Relaxed structures from a DFT study of S on Ge's site in Ge (Fd-3m)

They can include metastable forms and reference structures, such as a clean host or a free molecule. Learned potentials proposed many of the starting structures, and made any amorphous part.

A periodic cell (Ge215S), relaxed in HSE06:
216
Lattice="-16.9712 0.0001 0 -0.0001 16.9732 0 0 0 -16.9735" pbc="T T T"
Ge -1.941 9.375 -16.447
Ge -16.263 0.714 -16.265
Ge -10.594 0.72 -16.264
Ge -4.949 0.707 -16.265
Ge -13.444 3.546 -16.264
Ge -7.781 3.533 -16.263
Ge -2.127 3.543 -16.261
Ge -10.607 6.366 -16.266
Ge -4.96 6.355 -16.256
Ge -13.418 9.196 -16.269
Ge -7.771 9.189 -16.261
Ge -10.601 12.024 -16.265
Ge -16.18 12.108 -16.274
Ge -7.768 14.843 -16.264
Ge -13.39 14.897 -16.266
Ge -2.119 14.87 -16.269
Ge -16.323 6.382 -16.215
Ge -4.933 11.964 -16.215
Ge -12.028 2.124 -14.856
Ge -0.711 2.125 -14.852
Ge -14.864 4.959 -14.853
Ge -0.835 7.814 -14.886
Ge -14.886 10.55 -14.861
Ge -3.501 10.48 -14.886
Ge -9.189 10.604 -14.852
Ge -12.022 13.437 -14.857
Ge -6.356 13.423 -14.853
Ge -0.766 13.401 -14.861
Ge -14.85 16.266 -14.857
Ge -9.191 16.26 -14.856
Ge -6.371 2.115 -14.849
Ge -9.2 4.944 -14.849
Ge -3.549 4.944 -14.838
Ge -12.021 7.773 -14.846
Ge -6.371 7.766 -14.838
Ge -3.542 16.267 -14.845
Ge -16.323 9.143 -13.454
Ge -13.466 12.021 -13.466
Ge -2.173 11.964 -13.454
Ge -16.266 14.821 -13.466
Ge -13.441 0.709 -13.438
Ge -7.782 0.7 -13.435
Ge -2.122 0.707 -13.438
Ge -16.27 3.539 -13.434
Ge -10.615 3.533 -13.435
Ge -4.956 3.524 -13.432
Ge -13.445 6.363 -13.436
Ge -7.791 6.359 -13.432
Ge -2.131 6.354 -13.427
Ge -10.607 9.193 -13.438
Ge -4.961 9.184 -13.427
Ge -7.776 12.017 -13.434
Ge -10.606 14.846 -13.438
Ge -4.952 14.843 -13.436
Ge -14.853 2.124 -12.025
Ge -9.194 2.12 -12.023
Ge -3.539 2.115 -12.017
Ge -6.368 4.947 -12.019
Ge -0.718 4.946 -12.019
Ge -12.027 4.95 -12.023
Ge -14.865 7.78 -12.031
Ge -9.2 7.777 -12.017
Ge -3.549 7.766 -12.016
Ge -12.037 10.607 -12.041
Ge -6.369 10.597 -12.019
Ge -0.712 10.604 -12.033
Ge -14.857 13.431 -12.027
Ge -9.191 13.434 -12.025
Ge -3.535 13.423 -12.031
Ge -12.019 16.268 -12.03
Ge -6.365 16.261 -12.023
Ge -0.708 16.25 -12.041
Ge -16.267 0.702 -10.62
Ge -10.608 0.707 -10.61
Ge -4.952 0.7 -10.605
Ge -13.44 3.536 -10.608
Ge -7.781 3.534 -10.606
Ge -2.125 3.533 -10.606
Ge -16.27 6.362 -10.611
Ge -10.615 6.363 -10.605
Ge -4.956 6.359 -10.596
Ge -13.444 9.192 -10.619
Ge -7.781 9.191 -10.606
Ge -2.127 9.189 -10.616
Ge -16.271 12.016 -10.614
Ge -10.612 12.02 -10.62
Ge -4.954 12.017 -10.611
Ge -7.779 14.847 -10.608
Ge -2.124 14.843 -10.619
Ge -13.434 14.853 -10.621
Ge -12.021 2.124 -9.196
Ge -6.364 2.12 -9.192
Ge -0.707 2.127 -9.199
Ge -3.538 4.944 -9.187
Ge -14.853 4.953 -9.196
Ge -9.194 4.951 -9.192
Ge -12.028 7.783 -9.196
Ge -6.371 7.777 -9.187
Ge -0.711 7.779 -9.198
Ge -14.85 10.609 -9.2
Ge -9.188 10.609 -9.199
Ge -3.536 10.604 -9.198
Ge -12.018 13.441 -9.205
Ge -6.362 13.434 -9.196
Ge -0.707 13.437 -9.2
Ge -14.846 16.27 -9.205
Ge -9.191 16.267 -9.196
Ge -3.532 16.26 -9.196
Ge -13.435 0.711 -7.783
Ge -7.777 0.707 -7.779
Ge -2.124 0.72 -7.792
Ge -16.267 3.547 -7.775
Ge -10.608 3.537 -7.779
Ge -4.952 3.533 -7.772
Ge -13.441 6.365 -7.781
Ge -7.782 6.363 -7.772
Ge -2.122 6.366 -7.779
Ge -16.263 9.193 -7.786
Ge -10.594 9.191 -7.792
Ge -4.949 9.193 -7.779
Ge -13.429 12.026 -7.794
Ge -7.768 12.02 -7.775
Ge -2.123 12.024 -7.786
Ge -4.95 14.846 -7.781
Ge -16.261 14.858 -7.794
Ge -10.603 14.852 -7.783
Ge -14.846 2.133 -6.369
Ge -9.19 2.124 -6.366
Ge -3.532 2.124 -6.359
Ge -12.019 4.958 -6.367
Ge -6.365 4.95 -6.36
Ge -14.85 7.785 -6.365
Ge -9.191 7.783 -6.359
Ge -3.542 7.773 -6.366
Ge -11.993 10.62 -6.394
Ge -0.701 10.615 -6.376
Ge -14.839 13.448 -6.384
Ge -9.182 13.441 -6.369
Ge -3.53 13.437 -6.365
Ge -12.017 16.271 -6.37
Ge -6.357 16.268 -6.367
Ge -0.695 16.295 -6.394
Ge -0.708 4.968 -6.349
Ge -6.347 10.607 -6.349
Ge -16.261 0.722 -4.957
Ge -10.603 0.711 -4.951
Ge -13.434 3.549 -4.952
Ge -13.391 9.193 -4.996
Ge -2.119 9.196 -4.969
Ge -16.252 12.035 -4.974
Ge -10.593 12.026 -4.957
Ge -13.43 14.857 -4.956
Ge -7.766 14.853 -4.952
Ge -2.122 14.897 -4.996
Ge -4.95 0.708 -4.945
Ge -7.779 3.536 -4.946
Ge -2.123 3.546 -4.942
Ge -16.266 6.394 -4.92
Ge -10.606 6.365 -4.945
Ge -4.952 6.363 -4.942
Ge -7.768 9.192 -4.942
Ge -4.921 12.021 -4.92
Ge -14.781 10.632 -3.605
Ge -0.684 13.506 -3.605
Ge -12.017 2.133 -3.54
Ge -6.362 2.124 -3.533
Ge -0.706 2.128 -3.536
Ge -14.857 4.955 -3.53
Ge -9.191 4.953 -3.533
Ge -3.535 4.959 -3.522
Ge -12.022 7.785 -3.536
Ge -6.356 7.78 -3.522
Ge -0.766 7.789 -3.5
Ge -3.526 10.55 -3.5
Ge -9.187 10.609 -3.536
Ge -12.002 13.448 -3.547
Ge -6.36 13.431 -3.53
Ge -14.839 16.285 -3.547
Ge -9.182 16.27 -3.54
Ge -3.53 16.266 -3.536
Ge -16.18 9.202 -2.206
Ge -2.114 12.107 -2.206
Ge -13.429 0.722 -2.125
Ge -7.767 0.702 -2.119
Ge -2.123 0.714 -2.123
Ge -16.271 3.542 -2.114
Ge -10.612 3.547 -2.119
Ge -4.953 3.539 -2.116
Ge -13.466 6.394 -2.12
Ge -7.776 6.362 -2.116
Ge -2.172 6.382 -2.063
Ge -4.933 9.143 -2.063
Ge -10.601 9.193 -2.123
Ge -13.412 12.035 -2.134
Ge -7.773 12.015 -2.114
Ge -4.921 14.821 -2.12
Ge -16.252 14.876 -2.134
Ge -10.593 14.858 -2.125
S -0.088 11.228 -1.327
Ge -14.85 2.128 -0.708
Ge -9.188 2.127 -0.708
Ge -3.536 2.125 -0.703
Ge -6.368 4.946 -0.696
Ge -12.037 4.968 -0.706
Ge -0.712 4.961 -0.703
Ge -9.189 7.779 -0.703
Ge -12.011 10.615 -0.714
Ge -6.354 10.604 -0.703
Ge -9.187 13.437 -0.708
Ge -14.781 13.507 -0.731
Ge -11.993 16.295 -0.719
Ge -6.347 16.25 -0.706
Ge -0.701 16.277 -0.714
Ge -14.886 7.789 -0.649
Ge -3.501 7.814 -0.579
Ge -3.526 13.401 -0.649

A periodic cell (Ge215S, charge +1, net moment 1 μB), relaxed in HSE06:
216
Lattice="-16.9712 0.0001 0 -0.0001 16.9732 0 0 0 -16.9735" pbc="T T T"
Ge -16.262 0.711 -16.264
Ge -10.609 0.706 -16.266
Ge -4.953 0.709 -16.266
Ge -13.433 3.534 -16.266
Ge -7.777 3.537 -16.266
Ge -2.124 3.531 -16.264
Ge -16.263 6.346 -16.265
Ge -10.605 6.362 -16.266
Ge -4.947 6.368 -16.26
Ge -13.418 9.192 -16.265
Ge -7.783 9.192 -16.264
Ge -10.603 12.024 -16.264
Ge -4.969 12.024 -16.265
Ge -13.439 14.848 -16.26
Ge -7.781 14.854 -16.266
Ge -2.123 14.869 -16.265
Ge -2.164 9.152 -16.224
Ge -16.222 12.065 -16.224
Ge -12.02 2.12 -14.851
Ge -6.366 2.123 -14.851
Ge -9.192 4.949 -14.851
Ge -3.535 4.949 -14.852
Ge -6.366 7.78 -14.852
Ge -12.02 13.436 -14.852
Ge -14.851 16.268 -14.852
Ge -9.194 16.267 -14.851
Ge -0.708 2.121 -14.849
Ge -14.844 4.943 -14.845
Ge -12.014 7.773 -14.845
Ge -0.68 7.773 -14.846
Ge -14.844 10.581 -14.845
Ge -9.193 10.608 -14.849
Ge -3.542 10.635 -14.846
Ge -6.372 13.443 -14.845
Ge -0.735 13.443 -14.845
Ge -3.543 16.273 -14.845
Ge -13.435 0.707 -13.436
Ge -7.78 0.708 -13.437
Ge -2.122 0.709 -13.435
Ge -16.264 3.533 -13.435
Ge -10.606 3.535 -13.437
Ge -4.951 3.535 -13.436
Ge -13.433 6.362 -13.435
Ge -7.779 6.363 -13.436
Ge -2.128 6.368 -13.44
Ge -16.263 9.192 -13.419
Ge -10.605 9.193 -13.435
Ge -4.947 9.187 -13.44
Ge -13.439 12.029 -13.44
Ge -7.781 12.022 -13.435
Ge -2.123 12.024 -13.419
Ge -16.258 14.849 -13.44
Ge -10.607 14.853 -13.436
Ge -4.953 14.854 -13.435
Ge -14.85 2.12 -12.021
Ge -9.193 2.121 -12.022
Ge -3.536 2.122 -12.021
Ge -12.019 4.948 -12.02
Ge -6.365 4.95 -12.022
Ge -0.705 4.952 -12.025
Ge -14.844 7.773 -12.015
Ge -9.192 7.779 -12.021
Ge -3.535 7.78 -12.021
Ge -12.024 10.606 -12.025
Ge -6.362 10.61 -12.025
Ge -0.708 10.608 -12.012
Ge -14.851 13.436 -12.021
Ge -9.194 13.437 -12.021
Ge -3.543 13.443 -12.015
Ge -12.021 16.266 -12.022
Ge -6.367 16.268 -12.02
Ge -0.71 16.264 -12.025
Ge -16.264 0.706 -10.609
Ge -10.607 0.707 -10.608
Ge -4.951 0.708 -10.607
Ge -13.435 3.535 -10.607
Ge -7.779 3.536 -10.608
Ge -2.122 3.537 -10.61
Ge -16.264 6.362 -10.606
Ge -10.606 6.364 -10.607
Ge -4.952 6.363 -10.608
Ge -13.433 9.193 -10.606
Ge -7.777 9.194 -10.61
Ge -2.124 9.192 -10.604
Ge -16.263 12.024 -10.604
Ge -10.609 12.022 -10.609
Ge -4.953 12.022 -10.606
Ge -13.435 14.853 -10.608
Ge -7.78 14.852 -10.607
Ge -2.122 14.854 -10.606
Ge -12.021 2.121 -9.194
Ge -6.365 2.121 -9.194
Ge -0.708 2.121 -9.194
Ge -14.85 4.949 -9.193
Ge -9.193 4.95 -9.194
Ge -3.536 4.949 -9.195
Ge -12.02 7.779 -9.193
Ge -6.366 7.779 -9.195
Ge -0.708 7.777 -9.194
Ge -14.848 10.608 -9.194
Ge -9.193 10.608 -9.194
Ge -3.538 10.608 -9.194
Ge -12.02 13.437 -9.195
Ge -6.366 13.437 -9.193
Ge -0.708 13.439 -9.194
Ge -14.85 16.267 -9.195
Ge -9.193 16.266 -9.194
Ge -3.537 16.267 -9.193
Ge -13.435 0.708 -7.78
Ge -7.779 0.707 -7.78
Ge -2.122 0.706 -7.778
Ge -16.264 3.537 -7.778
Ge -10.607 3.536 -7.78
Ge -4.951 3.535 -7.78
Ge -13.435 6.363 -7.78
Ge -7.78 6.364 -7.78
Ge -2.122 6.362 -7.782
Ge -16.262 9.192 -7.784
Ge -10.609 9.193 -7.778
Ge -4.953 9.193 -7.782
Ge -13.433 12.023 -7.782
Ge -7.778 12.022 -7.778
Ge -2.124 12.024 -7.784
Ge -16.264 14.854 -7.782
Ge -10.606 14.852 -7.78
Ge -4.952 14.853 -7.78
Ge -14.85 2.123 -6.366
Ge -9.193 2.121 -6.366
Ge -3.536 2.12 -6.366
Ge -12.021 4.95 -6.365
Ge -6.367 4.948 -6.367
Ge -0.71 4.952 -6.363
Ge -14.851 7.78 -6.367
Ge -9.194 7.779 -6.366
Ge -3.542 7.773 -6.372
Ge -12.024 10.61 -6.363
Ge -6.363 10.606 -6.363
Ge -0.708 10.608 -6.376
Ge -14.844 13.443 -6.372
Ge -9.192 13.437 -6.366
Ge -3.535 13.436 -6.367
Ge -12.019 16.268 -6.367
Ge -6.365 16.266 -6.365
Ge -0.706 16.264 -6.363
Ge -16.264 0.709 -4.953
Ge -10.606 0.708 -4.951
Ge -4.952 0.707 -4.952
Ge -13.435 3.536 -4.952
Ge -7.78 3.535 -4.951
Ge -2.122 3.533 -4.953
Ge -10.607 6.363 -4.952
Ge -4.953 6.362 -4.953
Ge -7.781 9.193 -4.953
Ge -2.123 9.192 -4.969
Ge -16.263 12.024 -4.969
Ge -10.605 12.023 -4.953
Ge -13.433 14.854 -4.953
Ge -7.779 14.853 -4.952
Ge -16.258 6.368 -4.948
Ge -13.439 9.187 -4.947
Ge -4.947 12.029 -4.948
Ge -2.128 14.848 -4.947
Ge -12.02 2.123 -3.536
Ge -6.366 2.12 -3.536
Ge -0.708 2.121 -3.538
Ge -14.851 4.949 -3.535
Ge -9.194 4.949 -3.536
Ge -3.542 4.943 -3.542
Ge -12.02 7.78 -3.535
Ge -6.372 7.773 -3.542
Ge -0.735 7.773 -3.542
Ge -14.844 10.635 -3.542
Ge -9.193 10.608 -3.538
Ge -3.542 10.581 -3.542
Ge -12.014 13.443 -3.542
Ge -6.366 13.436 -3.535
Ge -0.68 13.443 -3.542
Ge -14.844 16.273 -3.542
Ge -9.192 16.267 -3.536
Ge -3.535 16.268 -3.535
Ge -16.222 9.151 -2.164
Ge -2.164 12.064 -2.164
Ge -13.433 0.709 -2.122
Ge -7.778 0.706 -2.122
Ge -2.124 0.711 -2.123
Ge -16.262 3.532 -2.123
Ge -10.609 3.537 -2.122
Ge -4.953 3.533 -2.122
Ge -2.123 6.346 -2.123
Ge -13.439 6.368 -2.128
Ge -7.781 6.362 -2.122
Ge -10.603 9.192 -2.123
Ge -4.969 9.192 -2.123
Ge -13.418 12.024 -2.123
Ge -7.783 12.024 -2.123
Ge -4.947 14.848 -2.128
Ge -16.263 14.87 -2.123
Ge -10.605 14.854 -2.122
Ge -14.848 2.121 -0.707
Ge -9.193 2.121 -0.707
Ge -3.538 2.121 -0.707
Ge -0.707 4.939 -0.707
Ge -12.024 4.952 -0.705
Ge -6.362 4.952 -0.709
Ge -14.844 7.773 -0.68
Ge -9.193 7.777 -0.707
Ge -3.542 7.773 -0.734
Ge -12.011 10.608 -0.707
Ge -6.375 10.608 -0.707
S -0.707 10.608 -0.707
Ge -14.844 13.443 -0.734
Ge -9.193 13.439 -0.707
Ge -3.542 13.443 -0.68
Ge -12.024 16.264 -0.709
Ge -6.363 16.264 -0.705
Ge -0.708 16.277 -0.707

A periodic cell (Ge215S, charge +2), relaxed in HSE06:
216
Lattice="-16.9712 0.0001 0 -0.0001 16.9732 0 0 0 -16.9735" pbc="T T T"
Ge -16.262 0.714 -16.264
Ge -10.611 0.703 -16.265
Ge -4.953 0.71 -16.266
Ge -13.433 3.532 -16.266
Ge -7.775 3.54 -16.265
Ge -2.124 3.529 -16.264
Ge -16.261 6.336 -16.263
Ge -10.604 6.362 -16.266
Ge -4.944 6.371 -16.253
Ge -13.407 9.191 -16.263
Ge -7.786 9.191 -16.264
Ge -10.601 12.025 -16.264
Ge -4.979 12.026 -16.263
Ge -13.442 14.845 -16.253
Ge -7.782 14.854 -16.266
Ge -2.125 14.88 -16.263
Ge -2.158 9.157 -16.23
Ge -16.227 12.06 -16.229
Ge -12.019 2.121 -14.851
Ge -6.367 2.123 -14.851
Ge -9.192 4.948 -14.851
Ge -3.535 4.945 -14.852
Ge -6.37 7.78 -14.852
Ge -12.016 13.436 -14.852
Ge -14.851 16.271 -14.852
Ge -9.194 16.268 -14.851
Ge -0.707 2.121 -14.848
Ge -14.84 4.939 -14.841
Ge -12.01 7.769 -14.841
Ge -0.664 7.773 -14.845
Ge -14.844 10.565 -14.845
Ge -9.193 10.608 -14.848
Ge -3.542 10.651 -14.845
Ge -6.376 13.447 -14.841
Ge -0.751 13.443 -14.845
Ge -3.546 16.277 -14.841
Ge -13.433 0.708 -13.434
Ge -7.78 0.709 -13.436
Ge -2.122 0.71 -13.434
Ge -16.264 3.533 -13.434
Ge -10.605 3.534 -13.436
Ge -4.953 3.535 -13.434
Ge -13.431 6.36 -13.433
Ge -7.78 6.362 -13.434
Ge -2.134 6.371 -13.443
Ge -16.261 9.19 -13.408
Ge -10.604 9.194 -13.434
Ge -4.944 9.181 -13.443
Ge -13.442 12.035 -13.443
Ge -7.782 12.023 -13.434
Ge -2.125 12.026 -13.408
Ge -16.252 14.846 -13.443
Ge -10.606 14.854 -13.434
Ge -4.955 14.856 -13.433
Ge -14.849 2.121 -12.02
Ge -9.193 2.122 -12.021
Ge -3.537 2.122 -12.02
Ge -12.018 4.947 -12.019
Ge -6.366 4.949 -12.021
Ge -0.703 4.956 -12.029
Ge -14.84 7.769 -12.011
Ge -9.192 7.779 -12.02
Ge -3.535 7.78 -12.017
Ge -12.028 10.604 -12.028
Ge -6.359 10.612 -12.029
Ge -0.708 10.608 -12.007
Ge -14.851 13.436 -12.017
Ge -9.194 13.438 -12.02
Ge -3.546 13.447 -12.011
Ge -12.02 16.267 -12.021
Ge -6.368 16.269 -12.019
Ge -0.712 16.26 -12.028
Ge -16.263 0.703 -10.612
Ge -10.606 0.708 -10.607
Ge -4.952 0.709 -10.607
Ge -13.434 3.534 -10.606
Ge -7.78 3.535 -10.607
Ge -2.123 3.54 -10.612
Ge -16.264 6.362 -10.605
Ge -10.605 6.364 -10.607
Ge -4.953 6.362 -10.607
Ge -13.433 9.194 -10.605
Ge -7.775 9.193 -10.612
Ge -2.124 9.191 -10.601
Ge -16.262 12.025 -10.602
Ge -10.611 12.024 -10.612
Ge -4.953 12.023 -10.605
Ge -13.433 14.854 -10.607
Ge -7.781 14.853 -10.606
Ge -2.122 14.854 -10.605
Ge -12.02 2.121 -9.194
Ge -6.366 2.122 -9.194
Ge -0.707 2.122 -9.194
Ge -14.849 4.948 -9.193
Ge -9.193 4.949 -9.194
Ge -3.537 4.948 -9.195
Ge -12.019 7.778 -9.193
Ge -6.367 7.779 -9.195
Ge -0.707 7.776 -9.194
Ge -14.847 10.608 -9.194
Ge -9.193 10.608 -9.194
Ge -3.539 10.608 -9.194
Ge -12.019 13.438 -9.195
Ge -6.367 13.438 -9.193
Ge -0.707 13.44 -9.194
Ge -14.849 16.268 -9.195
Ge -9.193 16.267 -9.194
Ge -3.537 16.268 -9.193
Ge -13.434 0.709 -7.781
Ge -7.78 0.708 -7.78
Ge -2.123 0.703 -7.776
Ge -16.263 3.54 -7.776
Ge -10.606 3.535 -7.78
Ge -4.952 3.534 -7.781
Ge -13.433 6.362 -7.781
Ge -7.78 6.363 -7.781
Ge -2.122 6.362 -7.783
Ge -16.262 9.191 -7.786
Ge -10.611 9.193 -7.776
Ge -4.953 9.194 -7.783
Ge -13.433 12.023 -7.783
Ge -7.775 12.024 -7.776
Ge -2.124 12.025 -7.786
Ge -16.264 14.854 -7.783
Ge -10.606 14.853 -7.781
Ge -4.953 14.854 -7.781
Ge -14.849 2.123 -6.367
Ge -9.193 2.121 -6.366
Ge -3.537 2.121 -6.367
Ge -12.02 4.949 -6.366
Ge -6.368 4.947 -6.368
Ge -0.712 4.956 -6.359
Ge -14.851 7.78 -6.37
Ge -9.194 7.778 -6.367
Ge -3.546 7.769 -6.376
Ge -12.028 10.612 -6.359
Ge -6.359 10.604 -6.359
Ge -0.707 10.608 -6.381
Ge -14.84 13.447 -6.377
Ge -9.192 13.438 -6.367
Ge -3.535 13.436 -6.37
Ge -12.018 16.269 -6.368
Ge -6.366 16.267 -6.366
Ge -0.703 16.26 -6.359
Ge -16.264 0.711 -4.953
Ge -10.606 0.709 -4.952
Ge -4.953 0.708 -4.953
Ge -13.433 3.535 -4.953
Ge -7.78 3.534 -4.952
Ge -2.122 3.532 -4.953
Ge -10.606 6.362 -4.953
Ge -4.955 6.36 -4.955
Ge -7.782 9.194 -4.953
Ge -2.125 9.191 -4.979
Ge -16.261 12.026 -4.979
Ge -10.604 12.023 -4.953
Ge -13.432 14.856 -4.955
Ge -7.78 14.854 -4.953
Ge -16.252 6.371 -4.944
Ge -13.442 9.181 -4.944
Ge -4.944 12.035 -4.944
Ge -2.135 14.845 -4.944
Ge -12.019 2.123 -3.537
Ge -6.367 2.12 -3.537
Ge -0.707 2.122 -3.539
Ge -14.851 4.945 -3.535
Ge -9.194 4.948 -3.537
Ge -3.546 4.939 -3.546
Ge -12.016 7.78 -3.535
Ge -6.376 7.769 -3.546
Ge -0.751 7.772 -3.542
Ge -9.193 10.608 -3.539
Ge -3.543 10.565 -3.542
Ge -14.844 10.651 -3.542
Ge -12.01 13.447 -3.546
Ge -6.37 13.436 -3.535
Ge -0.664 13.444 -3.543
Ge -14.84 16.278 -3.546
Ge -9.192 16.268 -3.537
Ge -3.535 16.271 -3.535
Ge -16.227 9.156 -2.159
Ge -2.16 12.06 -2.159
Ge -13.433 0.711 -2.121
Ge -7.775 0.703 -2.122
Ge -2.124 0.714 -2.124
Ge -16.262 3.529 -2.124
Ge -10.611 3.54 -2.122
Ge -4.953 3.532 -2.122
Ge -2.125 6.336 -2.125
Ge -13.442 6.371 -2.134
Ge -7.782 6.362 -2.122
Ge -10.601 9.191 -2.124
Ge -4.979 9.19 -2.125
Ge -13.407 12.026 -2.125
Ge -7.785 12.025 -2.124
Ge -4.944 14.845 -2.134
Ge -16.261 14.88 -2.125
Ge -10.604 14.854 -2.121
Ge -3.542 7.773 -0.75
Ge -14.844 13.444 -0.75
Ge -14.847 2.122 -0.707
Ge -9.193 2.122 -0.707
Ge -3.539 2.121 -0.707
Ge -0.708 4.934 -0.707
Ge -12.027 4.956 -0.703
Ge -6.359 4.956 -0.711
Ge -14.844 7.773 -0.664
Ge -9.193 7.776 -0.707
Ge -12.006 10.608 -0.707
Ge -6.38 10.608 -0.707
S -0.708 10.608 -0.707
Ge -9.193 13.44 -0.707
Ge -3.543 13.443 -0.664
Ge -12.028 16.26 -0.711
Ge -6.359 16.26 -0.703
Ge -0.708 16.282 -0.707
